Relaxed surfaces of CO2Sc3 (Immm)

Miller indices refer to the conventional cell with roughly a = 3.2 Å, b = 9.6 Å, c = 4.5 Å. A slab's termination, or an adsorbate's site, needn't be the most stable one. Unless it was free, the lattice is the bulk crystal's, which may come from another functional.

A (001) slab (5 C, 10 O and 15 Sc atoms), relaxed in r2SCAN:
30
Lattice="3.2043 0 0 0 9.6139 0 0 0 23.9032" pbc="T T F"
C 0 0 7.453
Sc 1.602 1.541 7.504
O 0 3.267 7.472
O 0 6.346 7.472
Sc 1.602 8.073 7.504
Sc 1.602 4.807 7.583
Sc 0 0 9.71
O 1.602 1.603 9.664
Sc 0 3.249 9.736
C 1.602 4.807 9.686
Sc 0 6.365 9.736
O 1.602 8.011 9.664
C 0 0 11.952
Sc 1.602 1.546 11.952
O 0 3.21 11.952
Sc 1.602 4.807 11.952
O 0 6.404 11.952
Sc 1.602 8.068 11.952
Sc 0 0 14.194
O 1.602 1.603 14.239
Sc 0 3.249 14.167
C 1.602 4.807 14.217
Sc 0 6.365 14.167
O 1.602 8.011 14.239
Sc 1.602 4.807 16.32
Sc 1.602 1.541 16.399
O 0 3.267 16.432
O 0 6.346 16.432
Sc 1.602 8.073 16.399
C 0 0 16.451

A (001) slab with Sc6O4 beyond the crystal's formula (8 C, 20 O and 30 Sc atoms), relaxed in r2SCAN:
58
Lattice="6.4086 0 0 0 9.6139 0 0 0 23.9032" pbc="T T F"
C 0 0 7.431
Sc 1.539 1.604 7.502
Sc 4.869 1.604 7.502
O 0 3.215 7.457
O 3.204 3.242 7.467
O 0 6.399 7.457
O 3.204 6.371 7.467
Sc 1.539 8.01 7.502
Sc 4.869 8.01 7.502
Sc 1.612 4.807 7.569
Sc 4.796 4.807 7.569
Sc 0 0 9.7
O 1.615 1.604 9.679
O 4.794 1.604 9.679
Sc 0 3.244 9.726
Sc 3.204 3.245 9.723
C 1.603 4.807 9.683
C 4.806 4.807 9.683
Sc 0 6.37 9.726
Sc 3.204 6.369 9.723
O 1.615 8.009 9.679
O 4.794 8.009 9.679
Sc 3.204 0 9.771
C 0 0 11.949
O 3.204 3.214 11.942
O 3.204 6.4 11.942
C 3.204 0 11.955
Sc 1.602 1.554 11.952
Sc 4.806 1.554 11.952
O 0 3.214 11.962
Sc 1.602 4.807 11.952
Sc 4.806 4.807 11.952
O 0 6.4 11.962
Sc 1.602 8.06 11.952
Sc 4.806 8.06 11.952
Sc 0 0 14.133
Sc 3.204 0 14.203
O 1.589 1.604 14.225
O 4.819 1.604 14.225
Sc 0 3.245 14.18
Sc 3.204 3.244 14.177
C 1.601 4.807 14.22
C 4.807 4.807 14.22
Sc 0 6.369 14.18
Sc 3.204 6.37 14.177
O 1.589 8.009 14.225
O 4.819 8.009 14.225
Sc 1.592 4.807 16.334
Sc 4.817 4.807 16.334
Sc 1.665 1.604 16.401
Sc 4.744 1.604 16.401
O 0 3.242 16.436
O 3.204 3.215 16.446
O 0 6.371 16.436
O 3.204 6.399 16.446
Sc 1.665 8.01 16.401
Sc 4.744 8.01 16.401
C 3.204 0 16.472

A (001) slab with Sc2 beyond the crystal's formula (10 C, 20 O and 32 Sc atoms), relaxed in r2SCAN:
62
Lattice="3.2043 0 0 0 19.2278 0 0 0 26.1541" pbc="T T F"
C 0 0.009 7.499
Sc 1.602 1.531 7.532
O 0 3.182 7.493
Sc 1.602 4.682 7.502
Sc 1.602 14.56 7.473
O 0 16.061 7.47
Sc 1.602 17.718 7.519
Sc 0 12.783 9.631
C 1.602 14.382 9.613
Sc 0 0.003 9.727
O 1.602 1.605 9.7
Sc 0 3.293 9.732
C 1.602 4.848 9.653
Sc 0 6.443 9.659
Sc 0 15.94 9.709
O 1.602 17.628 9.685
O 1.602 8.097 9.811
O 1.602 11.122 9.791
Sc 0 9.611 9.855
Sc 1.602 4.837 11.927
O 0 6.426 11.944
O 0 12.811 11.906
Sc 1.602 14.389 11.886
O 0 16.003 11.922
Sc 1.602 1.546 11.977
O 0 3.216 11.956
Sc 1.602 8.064 12.018
C 0 9.62 11.977
Sc 1.602 11.176 11.993
Sc 1.602 17.673 11.951
C 0 19.222 11.953
Sc 0 15.971 14.136
O 1.602 1.591 14.198
Sc 0 3.261 14.178
C 1.602 4.813 14.201
Sc 0 6.362 14.203
O 1.602 8.032 14.232
O 1.602 11.224 14.249
Sc 0 12.859 14.161
C 1.602 14.414 14.177
O 1.602 17.609 14.21
Sc 0 19.198 14.227
Sc 0 9.646 14.268
Sc 1.602 14.423 16.299
O 0 15.938 16.344
Sc 1.602 1.514 16.422
Sc 1.602 4.804 16.427
Sc 1.602 8.095 16.445
O 0 12.913 16.363
O 0 3.202 16.454
O 0 6.407 16.469
C 0 9.653 16.541
Sc 1.602 11.252 16.523
Sc 1.602 17.592 16.495
C 0 19.187 16.501
Sc 0 3.276 18.622
Sc 0 6.317 18.635
Sc 0 0.125 18.652
O 1.602 1.625 18.661
C 1.602 4.798 18.655
O 1.602 7.974 18.684
Sc 0 9.475 18.681

A (001) slab with Sc18O12 beyond the crystal's formula (6 C, 24 O and 36 Sc atoms), relaxed in r2SCAN:
66
Lattice="6.4086 0 0 0 9.6139 0 0 0 26.1541" pbc="T T F"
O 0.008 3.229 7.413
O 3.202 3.23 7.418
O 0.008 6.385 7.413
O 3.202 6.384 7.418
Sc 1.604 1.7 7.49
Sc 1.604 7.914 7.49
Sc 4.81 1.729 7.554
Sc 1.603 4.807 7.554
Sc 4.81 4.807 7.558
Sc 4.81 7.885 7.554
Sc 0.004 0 9.718
Sc 3.205 0 9.724
O 1.606 1.611 9.714
O 4.805 1.604 9.742
Sc 0.048 3.17 9.692
Sc 3.159 3.171 9.691
C 1.602 4.807 9.69
Sc 0.048 6.444 9.692
Sc 3.159 6.443 9.691
O 1.606 8.003 9.714
O 4.805 8.01 9.742
Sc 1.61 1.557 11.942
Sc 4.801 1.554 11.94
O 3.224 3.217 11.947
O 6.387 3.221 11.943
Sc 1.603 4.807 11.936
O 3.224 6.397 11.947
O 6.387 6.393 11.943
Sc 1.61 8.057 11.942
Sc 4.801 8.06 11.94
C 0.002 0 11.965
C 3.205 0 11.955
Sc 4.803 4.807 12.043
Sc 0.004 0 14.111
Sc 3.203 0 14.218
O 1.582 1.59 14.207
O 4.828 1.586 14.211
Sc 0.005 3.253 14.214
Sc 3.197 3.25 14.212
C 1.602 4.807 14.199
C 4.804 4.807 14.189
Sc 0.005 6.361 14.214
Sc 3.197 6.364 14.212
O 1.582 8.024 14.207
O 4.828 8.028 14.211
O 0.002 3.203 16.413
O 3.201 3.196 16.44
Sc 1.601 4.807 16.43
Sc 4.803 4.807 16.436
O 0.002 6.411 16.413
O 3.201 6.418 16.44
C 3.204 0 16.464
Sc 1.648 1.636 16.463
Sc 4.759 1.637 16.462
Sc 1.648 7.978 16.463
Sc 4.759 7.977 16.462
Sc 3.204 0 18.6
Sc 6.405 0 18.596
Sc 6.406 3.078 18.6
Sc 6.406 6.536 18.6
O 1.605 1.577 18.736
O 4.798 1.578 18.741
Sc 3.203 3.107 18.664
Sc 3.203 6.507 18.664
O 1.605 8.037 18.736
O 4.798 8.036 18.741

A (001) slab with Sc6O4 beyond the crystal's formula (3 C, 10 O and 15 Sc atoms), relaxed in r2SCAN:
28
Lattice="3.2043 0 0 0 9.6139 0 0 0 23.9032" pbc="T T F"
Sc 1.602 1.665 7.504
O 0 3.2 7.45
O 0 6.414 7.45
Sc 1.602 7.949 7.504
Sc 1.602 4.807 7.558
Sc 0 0 9.745
O 1.602 1.608 9.694
Sc 0 3.245 9.723
C 1.602 4.807 9.685
Sc 0 6.368 9.723
O 1.602 8.006 9.694
C 0 0 11.952
Sc 1.602 1.553 11.952
O 0 3.214 11.952
Sc 1.602 4.807 11.952
O 0 6.399 11.952
Sc 1.602 8.061 11.952
Sc 0 0 14.158
O 1.602 1.608 14.21
Sc 0 3.245 14.181
C 1.602 4.807 14.219
Sc 0 6.368 14.181
O 1.602 8.006 14.21
Sc 1.602 4.807 16.346
Sc 1.602 1.665 16.399
Sc 1.602 7.949 16.399
O 0 3.2 16.453
O 0 6.414 16.453
